Relaxed crystal structures

Cs2AgScBr6 (Fm-3m), relaxed in HSEsol:
{"group": "Fm-3m", "cell": {"a": 10.896}, "sites": [["Cs", "8c", 0.25, 0.25, 0.25], ["Ag", "4a", 0, 0, 0], ["Sc", "4b", 0.5, 0.5, 0.5], ["Br", "24e", 0.2589, 0, 0]]}

Cs16Ag8Sc7SbBr48 (Fm-3m), relaxed in HSEsol:
{"group": "Fm-3m", "cell": {"a": 21.836}, "sites": [["Cs", "32f", 0.1254, 0.1254, 0.1254], ["Cs", "32f", 0.3743, 0.3743, 0.3743], ["Ag", "8c", 0.25, 0.25, 0.25], ["Ag", "24e", 0.2475, 0, 0], ["Sc", "4a", 0, 0, 0], ["Sc", "24d", 0, 0.25, 0.25], ["Sb", "4b", 0.5, 0.5, 0.5], ["Br", "24e", 0.1203, 0, 0], ["Br", "24e", 0.3735, 0, 0], ["Br", "48g", 0.1206, 0.25, 0.25], ["Br", "96j", 0, 0.1297, 0.2499]]}

Cs16Ag8LaSc7Br48 (Fm-3m), relaxed in HSEsol:
{"group": "Fm-3m", "cell": {"a": 21.919}, "sites": [["Cs", "32f", 0.1272, 0.1272, 0.1272], ["Cs", "32f", 0.3743, 0.3743, 0.3743], ["Ag", "8c", 0.25, 0.25, 0.25], ["Ag", "24e", 0.2553, 0, 0], ["La", "4a", 0, 0, 0], ["Sc", "4b", 0.5, 0.5, 0.5], ["Sc", "24d", 0, 0.25, 0.25], ["Br", "24e", 0.1309, 0, 0], ["Br", "24e", 0.3803, 0, 0], ["Br", "48g", 0.1207, 0.25, 0.25], ["Br", "96j", 0, 0.1303, 0.2504]]}

Cs16Ag8YSc7Br48 (Fm-3m), relaxed in HSEsol:
{"group": "Fm-3m", "cell": {"a": 21.851}, "sites": [["Cs", "32f", 0.126, 0.126, 0.126], ["Cs", "32f", 0.3746, 0.3746, 0.3746], ["Ag", "8c", 0.25, 0.25, 0.25], ["Ag", "24e", 0.2527, 0, 0], ["Y", "4a", 0, 0, 0], ["Sc", "4b", 0.5, 0.5, 0.5], ["Sc", "24d", 0, 0.25, 0.25], ["Br", "24e", 0.1258, 0, 0], ["Br", "24e", 0.3798, 0, 0], ["Br", "48g", 0.1206, 0.25, 0.25], ["Br", "96j", 0, 0.1298, 0.2502]]}

Cs16Ag8BiSc7Br48 (Fm-3m), relaxed in HSEsol:
{"group": "Fm-3m", "cell": {"a": 21.864}, "sites": [["Cs", "32f", 0.126, 0.126, 0.126], ["Cs", "32f", 0.3744, 0.3744, 0.3744], ["Ag", "8c", 0.25, 0.25, 0.25], ["Ag", "24e", 0.2539, 0, 0], ["Bi", "4a", 0, 0, 0], ["Sc", "4b", 0.5, 0.5, 0.5], ["Sc", "24d", 0, 0.25, 0.25], ["Br", "24e", 0.1286, 0, 0], ["Br", "24e", 0.38, 0, 0], ["Br", "48g", 0.1206, 0.25, 0.25], ["Br", "96j", 0, 0.1299, 0.2502]]}

Cs16Ag8LuSc7Br48 (Fm-3m), relaxed in HSEsol:
{"group": "Fm-3m", "cell": {"a": 21.832}, "sites": [["Cs", "32f", 0.1257, 0.1257, 0.1257], ["Cs", "32f", 0.3748, 0.3748, 0.3748], ["Ag", "8c", 0.25, 0.25, 0.25], ["Ag", "24e", 0.252, 0, 0], ["Lu", "4a", 0, 0, 0], ["Sc", "4b", 0.5, 0.5, 0.5], ["Sc", "24d", 0, 0.25, 0.25], ["Br", "24e", 0.1242, 0, 0], ["Br", "24e", 0.3797, 0, 0], ["Br", "48g", 0.1206, 0.25, 0.25], ["Br", "96j", 0, 0.1297, 0.2501]]}

Cs16Ag8Sc7InBr48 (Fm-3m), relaxed in HSEsol:
{"group": "Fm-3m", "cell": {"a": 21.796}, "sites": [["Cs", "32f", 0.1253, 0.1253, 0.1253], ["Cs", "32f", 0.3751, 0.3751, 0.3751], ["Ag", "8c", 0.25, 0.25, 0.25], ["Ag", "24e", 0.2487, 0, 0], ["Sc", "4a", 0, 0, 0], ["Sc", "24d", 0, 0.25, 0.25], ["In", "4b", 0.5, 0.5, 0.5], ["Br", "24e", 0.1205, 0, 0], ["Br", "24e", 0.3778, 0, 0], ["Br", "48g", 0.1206, 0.25, 0.25], ["Br", "96j", 0, 0.1294, 0.2501]]}

Cs16Ag8Sc7GaBr48 (Fm-3m), relaxed in HSEsol:
{"group": "Fm-3m", "cell": {"a": 21.741}, "sites": [["Cs", "32f", 0.1249, 0.1249, 0.1249], ["Cs", "32f", 0.3759, 0.3759, 0.3759], ["Ag", "8c", 0.25, 0.25, 0.25], ["Ag", "24e", 0.2518, 0, 0], ["Sc", "4a", 0, 0, 0], ["Sc", "24d", 0, 0.25, 0.25], ["Ga", "4b", 0.5, 0.5, 0.5], ["Br", "24e", 0.1209, 0, 0], ["Br", "24e", 0.3832, 0, 0], ["Br", "48g", 0.1206, 0.25, 0.25], ["Br", "96j", 0, 0.129, 0.2503]]}

Cs16Ag8Sc7AlBr48 (Fm-3m), relaxed in HSEsol:
{"group": "Fm-3m", "cell": {"a": 21.735}, "sites": [["Cs", "32f", 0.1248, 0.1248, 0.1248], ["Cs", "32f", 0.376, 0.376, 0.376], ["Ag", "8c", 0.25, 0.25, 0.25], ["Ag", "24e", 0.2519, 0, 0], ["Sc", "4a", 0, 0, 0], ["Sc", "24d", 0, 0.25, 0.25], ["Al", "4b", 0.5, 0.5, 0.5], ["Br", "24e", 0.1209, 0, 0], ["Br", "24e", 0.3846, 0, 0], ["Br", "48g", 0.1206, 0.25, 0.25], ["Br", "96j", 0, 0.129, 0.2503]]}

Cs2AgAlBr6 (Fm-3m), relaxed in HSEsol:
{"group": "Fm-3m", "cell": {"a": 10.657}, "sites": [["Cs", "8c", 0.25, 0.25, 0.25], ["Ag", "4a", 0, 0, 0], ["Al", "4b", 0.5, 0.5, 0.5], ["Br", "24e", 0.2652, 0, 0]]}
